Relaxed point defects in CdZn2O3 (Cmc21)

Each is one defect in a periodic cell, named by the atoms that it adds and removes. Nearby atoms may have rearranged, and its site needn't be the most stable one. Unless it was free, the lattice is the bulk crystal's, which may come from another functional.

One O vacancy (Cd12O35Zn24), relaxed in r2SCAN:
71
Lattice="10.1197 0 0 -5.0599 -8.749 -5.3264 0 -17.498 -21.3056" pbc="T T T"
O -3.288 -24.253 -24.631
O 3.288 -24.253 -24.631
Zn 3.338 -22.387 -23.995
Zn 6.781 -22.387 -23.995
Cd 0 -22.316 -24.02
O 1.82 -19.54 -22.03
O 8.3 -19.54 -22.03
O 0 -22.219 -21.781
O 5.06 -19.286 -21.782
Zn -1.731 -21.377 -21.328
Zn 1.731 -21.377 -21.328
Cd 5.06 -21.442 -21.341
Cd 0 -18.502 -21.313
Zn 3.315 -18.463 -21.332
Zn 6.805 -18.463 -21.332
O 3.217 -18.397 -19.355
O 6.903 -18.397 -19.355
O 0 -18.568 -19.111
O 5.06 -15.732 -19.127
Cd 5.06 -19.387 -18.696
Zn 3.318 -16.555 -18.679
Zn 6.802 -16.555 -18.679
Zn -1.705 -19.446 -18.642
Zn 1.705 -19.446 -18.642
Cd 0 -16.449 -18.316
O -3.215 -16.625 -16.694
O 3.215 -16.625 -16.694
O 1.823 -13.737 -16.681
O 8.296 -13.737 -16.681
Zn -1.714 -15.577 -16.025
Zn 1.714 -15.577 -16.025
Cd 5.06 -15.632 -16.024
O -1.823 -15.474 -14.07
O 1.823 -15.474 -14.07
O 3.22 -12.541 -14.024
O 6.9 -12.541 -14.024
O 0 -12.81 -13.781
Cd 5.06 -13.55 -13.367
Zn -1.737 -13.635 -13.327
Zn 1.737 -13.635 -13.327
O 3.291 -10.737 -11.337
O 6.829 -10.737 -11.337
O 5.06 -13.464 -11.134
O 0 -10.537 -11.13
Cd 5.06 -9.463 -10.759
Cd 0 -12.709 -10.711
Zn -3.355 -12.587 -10.674
Zn 3.355 -12.587 -10.674
Zn 1.744 -9.725 -10.671
Zn 8.375 -9.725 -10.671
O -1.843 -9.633 -8.697
O 1.843 -9.633 -8.697
O 5.06 -9.867 -8.549
O 0 -6.971 -8.46
Zn -3.353 -10.712 -8.031
Zn 3.353 -10.712 -8.031
Cd 0 -10.631 -8.042
Zn 1.741 -7.796 -8.004
Zn 8.379 -7.796 -8.004
Cd 5.06 -7.727 -8.011
O -1.86 -7.864 -6.03
O 1.86 -7.864 -6.03
O 3.202 -4.951 -6.025
O 6.918 -4.951 -6.025
O 5.06 -7.605 -5.831
Cd 0 -6.876 -5.39
Zn 3.35 -6.789 -5.295
Zn 6.77 -6.789 -5.295
O 1.842 -3.815 -3.368
O 8.278 -3.815 -3.368
O 5.06 -4.043 -3.144
